Relaxed surfaces of RbLi5Nb6O12 (P-3)

Miller indices refer to the conventional cell with roughly a = 5.1 Å, c = 12.3 Å. A slab's termination, or an adsorbate's site, needn't be the most stable one. Unless it was free, the lattice is the bulk crystal's, which may come from another functional.

A (0001) slab (10 Li, 12 Nb, 24 O and 2 Rb atoms), relaxed in r2SCAN:
48
Lattice="5.0652 0 0 0 8.7731 0 0 0 28.0854" pbc="T T F"
Rb 0.011 8.758 8.026
Li 5.049 5.696 9.234
Li 2.522 1.609 9.272
O 3.352 0.06 10.108
O 0.876 1.473 10.135
O 0.814 7.26 10.114
O 3.369 2.918 10.188
O 0.83 4.394 10.191
O 3.416 5.839 10.164
Nb 4.236 1.47 11.444
Nb 1.706 5.847 11.434
Nb 4.211 7.322 11.423
Nb 1.683 8.759 11.42
Nb 1.679 2.944 11.46
Nb 4.212 4.375 11.463
O 3.375 0 12.739
O 0.843 7.312 12.738
O 0.851 1.452 12.754
O 3.372 2.918 12.775
O 0.841 4.4 12.774
O 3.378 5.861 12.758
Li 2.536 1.459 14.025
Li 5.064 5.853 14.043
Li 2.534 7.307 14.043
Li 0.012 8.768 14.027
Li 5.062 2.928 14.061
Li 2.52 4.392 14.058
O 4.226 1.468 15.31
O 1.681 2.935 15.331
O 4.222 4.386 15.347
O 1.69 5.848 15.348
O 4.22 7.298 15.327
O 1.691 8.76 15.311
Nb 3.386 0.011 16.623
Nb 0.853 1.443 16.626
Nb 3.362 2.917 16.642
Nb 0.849 4.401 16.665
Nb 3.387 5.838 16.663
Nb 0.827 7.312 16.652
O 4.229 1.468 17.897
O 4.182 7.32 17.922
O 1.702 8.765 17.894
O 1.657 2.913 17.95
O 4.246 4.327 17.977
O 1.718 5.9 17.971
Li 0.01 2.777 18.814
Li 2.549 7.464 18.851
Rb 2.522 4.402 20.06

A (11-20) slab (25 Li, 30 Nb, 60 O and 5 Rb atoms), relaxed in r2SCAN:
120
Lattice="8.7731 0 0 0 12.1854 0 0 0 29.4329" pbc="T T F"
Nb 2.957 2.425 8.059
Nb 0.037 2.465 8.082
Nb 5.879 2.472 8.087
O 1.538 3.832 8.735
O 4.385 3.806 8.743
O 7.349 3.784 8.722
O 1.486 1.175 8.9
O 4.427 1.174 8.894
O 7.343 1.189 8.877
Rb 0 6.21 9.195
Li 2.988 4.751 9.514
Li 5.767 7.693 9.522
Li 0 12.105 9.861
Li 2.929 12.112 9.87
Li 5.842 12.105 9.869
Nb 1.478 2.587 10.518
Nb 4.43 2.575 10.517
Nb 7.341 2.576 10.503
O 4.41 8.344 10.485
O 7.208 8.309 10.458
O 1.433 8.247 10.583
O 1.438 10.866 10.594
O 4.375 10.914 10.627
O 7.288 10.903 10.616
O 0.004 3.912 11.33
O 2.951 3.895 11.259
O 5.908 3.891 11.339
Nb 8.737 9.543 11.289
Nb 2.906 9.554 11.286
O 0.028 1.299 11.389
O 2.946 1.301 11.378
O 5.878 1.295 11.393
Nb 5.827 9.589 11.35
Li 7.347 4.8 12.125
Rb 4.405 6.109 12.078
Li 1.426 7.36 12.164
Li 1.453 12.123 12.208
Li 4.378 12.145 12.217
Li 7.317 12.151 12.211
Nb 2.949 2.625 13.031
O 2.872 8.265 12.979
O 5.83 8.276 13.043
O 8.768 8.265 12.973
O 8.759 10.849 13.01
O 2.89 10.853 13.01
O 5.83 10.867 13.047
Nb 0.037 2.631 13.05
Nb 5.864 2.623 13.056
O 7.325 3.944 13.829
O 1.485 1.307 13.889
O 4.406 1.303 13.89
O 7.338 1.309 13.89
O 1.525 3.944 13.888
O 4.387 3.94 13.9
Nb 1.44 9.548 13.865
Nb 4.345 9.558 13.856
Nb 7.303 9.555 13.855
Li 0 0 14.716
Li 2.921 0.011 14.717
Li 2.96 4.796 14.735
Rb 0 6.093 14.716
Li 5.813 7.39 14.698
Li 5.852 12.175 14.716
O 4.386 8.245 15.533
O 7.248 8.241 15.545
O 1.435 10.877 15.543
O 4.367 10.882 15.543
O 7.288 10.879 15.544
Nb 1.471 2.63 15.578
Nb 4.428 2.627 15.577
Nb 7.333 2.637 15.568
O 1.448 8.242 15.604
O 0.014 1.336 16.423
O 2.944 1.318 16.386
O 5.883 1.332 16.423
O 2.943 3.909 16.39
Nb 2.909 9.563 16.377
Nb 5.825 9.56 16.402
Nb 8.736 9.555 16.383
O 0.005 3.921 16.46
O 5.901 3.92 16.454
Li 1.457 0.035 17.222
Li 4.395 0.04 17.216
Li 7.321 0.062 17.225
Li 7.347 4.826 17.269
Li 1.426 7.385 17.308
Rb 4.368 6.076 17.355
O 2.895 10.89 18.04
O 8.745 10.887 18.043
Nb 0.036 2.642 18.144
Nb 2.946 2.597 18.083
Nb 5.867 2.631 18.147
O 2.866 8.294 18.094
O 8.769 8.273 18.102
O 5.827 10.884 18.055
O 5.822 8.29 18.174
O 1.486 1.282 18.817
O 4.398 1.271 18.806
O 7.335 1.319 18.839
O 7.34 3.938 18.85
O 4.363 3.842 18.948
Nb 1.432 9.609 18.93
Nb 4.343 9.61 18.916
Nb 7.295 9.598 18.915
O 1.565 3.876 18.975
Li 0 0.08 19.572
Li 2.931 0.081 19.564
Li 5.844 0.073 19.563
Li 3.006 4.493 19.911
Li 5.785 7.435 19.919
Rb 0 5.975 20.238
O 4.347 11.011 20.539
O 7.287 11.01 20.533
O 1.431 10.997 20.555
O 1.424 8.402 20.711
O 4.388 8.379 20.69
O 7.236 8.353 20.698
Nb 2.894 9.714 21.346
Nb 8.736 9.72 21.351
Nb 5.816 9.76 21.373

A (0001) slab (5 Li, 6 Nb, 12 O and 1 Rb atoms), relaxed in r2SCAN with the first 12 atoms held:
24
Lattice="5.0652 0 0 -2.5326 4.3866 0 0 0 26.7567" pbc="T T F"
Nb -0.831 1.464 11.439
Nb 1.681 2.935 11.439
Nb -0.849 4.375 11.439
O 3.375 0.004 12.757
O 0.848 1.462 12.757
O 3.374 2.921 12.757
Li 0 0 14.043
Li 2.533 1.462 14.035
Li 0 2.924 14.051
O -0.842 1.465 15.328
O 1.684 2.925 15.328
O -0.843 4.383 15.328
Rb 0 0 7.916
Li 2.533 1.462 9.284
O 3.365 0.029 10.133
O 0.876 1.458 10.133
O 3.357 2.899 10.133
Nb 3.39 0.024 16.642
Nb 0.858 1.439 16.642
Nb 3.349 2.924 16.642
O -0.822 1.501 17.897
O 1.643 2.924 17.897
O -0.822 4.347 17.897
Li 0 2.924 18.892

A (2-1-11) slab (25 Li, 30 Nb, 60 O and 5 Rb atoms), relaxed in r2SCAN with the first 39 atoms held:
120
Lattice="8.7731 0 0 4.3866 12.4458 0 0 0 28.194" pbc="T T F"
O 5.848 9.984 12.238
O 8.777 9.985 12.233
O 11.694 9.985 12.232
Li 2.924 3.634 12.639
Nb 4.375 8.523 12.787
Nb 7.321 8.524 12.785
Nb 10.237 8.52 12.805
Rb 8.773 4.935 12.909
Nb 1.452 1.345 13.033
Nb 4.398 1.346 13.031
Nb 7.31 1.35 13.013
Li 5.849 6.235 13.18
O 4.383 12.33 13.586
O 7.312 12.331 13.58
O 10.239 12.33 13.587
O 2.916 2.465 14.085
O 5.883 2.455 14.129
O 8.747 2.452 14.143
Li 5.849 10.892 14.147
Li 8.773 10.9 14.149
O 4.413 6.901 14.155
O 7.277 6.898 14.169
O 10.244 6.889 14.213
Li 11.698 10.908 14.151
O 4.39 9.47 14.712
O 7.308 9.47 14.711
O 10.235 9.469 14.718
Li 7.311 3.118 15.118
Nb 2.935 8.008 15.265
Nb 5.85 8.004 15.285
Nb 8.761 8.008 15.267
Rb 4.387 4.419 15.389
Nb 2.923 0.834 15.493
Nb 5.838 0.83 15.513
Nb 8.785 0.83 15.51
Li 10.235 5.72 15.659
O 5.852 11.814 16.066
O 8.769 11.814 16.065
O 11.698 11.816 16.06
Rb 9.178 6.185 7.594
Nb 7.31 2.245 8.1
Nb 1.463 2.267 8.131
Nb 4.391 2.257 8.132
Li 5.829 7.566 8.179
O 2.925 0.844 8.642
O 8.777 0.841 8.645
O 5.848 0.836 8.657
O 2.911 3.407 9.029
O 5.894 3.452 9.064
O 8.74 3.477 9.073
O 4.451 8.036 9.233
O 7.267 7.985 9.207
O 10.244 7.91 9.336
Li 5.842 11.827 9.379
Li 8.775 11.825 9.374
Li 11.707 11.84 9.376
O 4.395 10.514 9.888
O 7.308 10.499 9.873
O 10.233 10.473 9.851
Li 7.319 4.183 10.066
Rb 4.303 5.481 10.19
Nb 8.762 9.04 10.279
Nb 5.854 9.064 10.333
Nb 11.71 9.056 10.276
Nb 2.923 1.846 10.537
Nb 8.788 1.861 10.545
Nb 5.837 1.853 10.555
Li 10.226 6.739 10.721
O 1.463 0.411 11.124
O 4.388 0.405 11.124
O 7.311 0.419 11.112
O 1.498 2.972 11.633
O 4.359 2.97 11.638
O 7.305 2.987 11.564
O 2.901 7.446 11.671
O 5.849 7.432 11.722
O 8.793 7.447 11.67
Li 4.381 11.387 11.694
Li 7.321 11.387 11.693
Li 10.232 11.366 11.689
O 1.499 1.909 16.636
O 4.362 1.905 16.628
O 7.315 1.924 16.566
Li 4.393 10.447 16.607
Li 10.224 10.441 16.607
Li 7.314 10.462 16.609
O 2.888 6.397 16.673
O 8.8 6.395 16.669
O 5.846 6.376 16.758
O 5.848 8.933 17.175
O 8.767 8.943 17.164
O 11.695 8.944 17.161
Li 2.992 2.632 17.701
Nb 7.318 7.508 17.747
Nb 4.37 7.517 17.751
Nb 10.232 7.523 17.764
Nb 1.457 0.299 18.028
Nb 4.394 0.306 18.024
Nb 7.305 0.289 17.961
Rb 8.897 3.84 18.187
Li 5.802 5.127 18.328
O 4.38 11.281 18.407
O 7.308 11.303 18.417
O 10.239 11.285 18.41
Li 5.843 10.004 18.91
Li 8.767 10.007 18.918
Li 11.704 10.012 18.916
O 5.906 1.335 19.021
O 2.914 1.369 18.956
O 8.68 1.309 19.072
O 7.26 5.939 19.26
O 4.415 5.97 19.253
O 10.23 5.998 19.275
O 10.231 8.543 19.647
O 4.374 8.554 19.633
O 7.313 8.553 19.627
Li 7.243 1.759 20.151
Nb 2.921 7.137 20.161
Nb 8.765 7.142 20.165
Nb 5.842 7.174 20.191

A (11-21) slab (25 Li, 30 Nb, 60 O and 5 Rb atoms), relaxed in r2SCAN with the first 57 atoms held:
120
Lattice="8.7731 0 0 -4.3866 12.4458 0 0 0 30.2095" pbc="T T F"
Nb -1.452 11.269 12.321
Nb 1.464 11.273 12.341
Nb 4.375 11.27 12.323
Li 1.462 1.538 12.627
Li 4.387 1.546 12.625
Li 7.311 1.554 12.623
Nb 0.012 4.268 12.927
Nb 2.923 4.265 12.909
Nb 5.838 4.269 12.929
O -1.471 5.714 13.448
O 1.497 5.723 13.492
O 4.36 5.726 13.506
Li -2.924 9.328 13.595
O 0.004 0.459 13.712
O 2.921 0.459 13.711
O 5.848 0.46 13.717
Rb 0 8.027 13.865
O 1.465 3.149 14.019
O 4.383 3.148 14.018
O 7.312 3.147 14.013
Li 2.924 6.726 14.135
O -1.497 10.33 14.238
O 4.413 10.327 14.224
O 1.471 10.339 14.282
Nb -2.923 11.789 14.821
Nb -0.012 11.785 14.803
Nb 2.935 11.785 14.801
Li 0 2.061 15.105
Li 2.924 2.069 15.103
Li 5.849 2.053 15.106
Nb -1.464 4.78 15.389
Nb 1.452 4.784 15.409
Nb 4.398 4.784 15.407
O 2.916 6.23 15.927
O -0.026 6.242 15.986
O 5.883 6.239 15.971
Li 1.462 9.843 16.074
O 1.462 0.976 16.197
O 4.39 0.974 16.191
O 7.308 0.974 16.19
Rb 4.387 8.542 16.345
O -0.004 3.664 16.498
O 2.925 3.663 16.492
O 5.852 3.664 16.499
Li -1.462 7.241 16.615
O 0.026 10.842 16.703
O 2.89 10.845 16.718
O -2.916 10.854 16.762
Nb -1.452 12.3 17.28
Nb 1.464 12.304 17.3
Nb 4.375 12.3 17.283
Li 1.462 2.569 17.586
Li 4.387 2.577 17.584
Li 7.311 2.585 17.583
Nb 0.012 5.299 17.886
Nb 2.923 5.295 17.868
Nb 5.838 5.299 17.889
Nb -0.002 3.041 8.089
Nb 2.912 3.023 8.081
Nb 5.827 3.054 8.092
Rb -0.297 6.77 8.32
O -1.476 4.455 8.417
O 1.478 4.533 8.426
O 4.339 4.502 8.443
Li 2.93 5.627 9.002
O 7.298 1.984 9.145
O 1.45 1.982 9.168
O 4.381 1.984 9.162
Li 0.001 0.963 10.371
Li 2.924 0.972 10.376
Li 5.845 0.959 10.372
Nb 7.304 3.692 10.441
Nb 1.444 3.715 10.454
Nb 4.396 3.708 10.453
O 2.925 5.143 10.906
O -0.037 5.167 10.966
O 5.882 5.167 10.985
Li 1.437 9.009 11.013
Rb 4.424 7.62 11.146
O -2.926 12.408 11.358
O 0.005 12.427 11.36
O 2.919 12.423 11.356
O -0.002 2.634 11.57
O 2.919 2.639 11.558
O 5.846 2.635 11.573
Li -1.442 6.206 11.623
O 0.048 9.888 11.784
O 2.862 9.873 11.779
O -2.919 9.863 11.883
O -1.462 6.706 18.324
O 4.349 6.685 18.415
O 1.538 6.715 18.454
O -0.001 1.493 18.639
O 2.926 1.487 18.641
O 5.849 1.485 18.655
Li -2.97 10.361 18.657
O 4.38 4.145 18.851
O -1.459 4.162 18.851
O 1.467 4.15 18.857
Rb -0.101 8.958 19.108
Li 2.992 7.576 19.156
O -1.494 11.403 19.213
O 4.403 11.422 19.212
O 1.462 11.41 19.31
Nb 1.461 0.42 19.765
Nb 4.375 0.408 19.756
Nb 7.327 0.41 19.752
Li 5.848 3.147 19.837
Li -0.004 3.152 19.846
Li 2.929 3.151 19.843
O 1.469 2.122 21.085
O 4.378 2.127 21.064
O 7.324 2.133 21.059
Li 1.511 10.964 21.233
O -2.922 12.1 21.746
O 0.058 12.053 21.755
O 2.89 12.071 21.764
Nb 0.009 1.038 22.113
Nb 2.927 1.026 22.113
Nb 5.854 1.099 22.128

A (2-1-12) slab (25 Li, 30 Nb, 60 O and 5 Rb atoms), relaxed in r2SCAN:
120
Lattice="8.7731 0 0 0 13.1962 0 0 0 26.7453" pbc="T T F"
Rb 1.441 4.469 7.051
O 0.01 6.416 8.12
O 2.914 6.41 8.117
O 5.857 6.386 8.117
Nb 1.477 13.091 8.098
Nb 4.411 13.138 8.143
Nb 7.33 13.109 8.108
O 0.012 11.61 8.404
O 2.959 11.632 8.4
O 5.86 11.651 8.42
Li 1.463 10.072 8.839
Li 4.4 10.089 8.829
Li 7.317 10.09 8.837
Li 5.933 4.885 9.073
O 0.009 8.736 9.127
O 2.924 8.734 9.121
O 5.851 8.734 9.095
O 2.9 0.942 9.239
Nb 1.465 7.222 9.237
Nb 4.377 7.237 9.207
Nb 7.328 7.242 9.215
O 0.019 0.958 9.28
O 5.916 0.965 9.253
Li 1.479 1.441 10.285
Li 7.339 1.528 10.345
O 1.46 5.387 10.329
O 4.435 5.414 10.286
O 7.274 5.409 10.31
Nb 0.016 12.29 10.443
Nb 2.954 12.291 10.433
Nb 5.854 12.325 10.462
Rb 4.414 2.776 10.823
O 1.479 10.802 10.783
O 4.411 10.805 10.785
O 7.315 10.814 10.773
Li 5.848 9.229 11.033
Li 0.009 9.228 11.054
Li 2.927 9.232 11.05
O 1.461 7.762 11.338
O 4.394 7.767 11.328
O 7.301 7.772 11.334
Li 1.411 4.003 11.497
O 7.332 0.073 11.633
Nb 2.937 6.243 11.576
Nb 5.849 6.236 11.603
Nb 8.749 6.247 11.582
O 4.373 0.041 11.71
O 1.522 0.109 11.669
O 0.011 4.391 12.641
O 2.876 4.369 12.631
O 5.844 4.349 12.695
Li 2.98 0.546 12.847
Nb 1.462 11.409 12.826
Nb 4.415 11.406 12.829
Nb 7.32 11.413 12.808
O 0.008 9.87 13.087
O 2.934 9.878 13.081
O 5.861 9.872 13.096
Rb 0 1.738 13.373
Li 1.463 8.323 13.369
Li 4.387 8.336 13.373
Li 7.31 8.348 13.376
O 2.912 6.799 13.649
O 5.839 6.793 13.664
O 8.765 6.802 13.659
Li 5.793 2.929 13.898
Nb 1.453 5.259 13.937
Nb 4.358 5.265 13.917
Nb 7.311 5.263 13.919
O 2.929 12.322 14.05
O 5.897 12.302 14.115
O 8.762 12.28 14.104
O 4.4 3.434 15.035
O 1.441 3.402 15.112
O 7.251 3.366 15.076
Nb 2.924 10.436 15.142
Nb 0.024 10.425 15.163
Nb 5.837 10.429 15.169
Li 7.362 12.668 15.248
O 1.472 8.899 15.411
O 4.379 8.905 15.418
O 7.312 8.91 15.408
Li 2.925 7.443 15.712
Li 5.846 7.439 15.695
Li 8.764 7.444 15.691
Rb 4.359 0.7 15.922
O 1.458 5.858 15.972
O 4.362 5.866 15.96
O 7.294 5.87 15.962
Nb 2.919 4.346 16.284
Nb 5.819 4.381 16.312
Nb 8.757 4.382 16.302
Li 1.434 1.948 16.401
O 1.499 11.262 16.435
O 7.313 11.284 16.416
Li 7.294 2.034 16.46
O 4.338 11.258 16.459
O 2.857 2.51 17.492
O 5.873 2.533 17.506
O 8.754 2.517 17.465
Nb 1.446 9.43 17.531
Nb 4.396 9.435 17.538
Nb 7.308 9.449 17.508
O 5.85 7.937 17.624
O 8.765 7.936 17.618
O 2.922 7.938 17.65
Li 2.84 11.787 17.672
Li 1.456 6.581 17.908
Li 4.374 6.582 17.916
Li 7.31 6.599 17.906
O 2.913 5.021 18.325
O 5.814 5.039 18.346
O 8.761 5.062 18.341
Nb 4.362 3.534 18.602
Nb 1.443 3.562 18.638
Nb 7.297 3.581 18.647
O 2.916 10.286 18.628
O 5.859 10.262 18.628
O 8.763 10.256 18.625
Rb 7.332 12.203 19.694
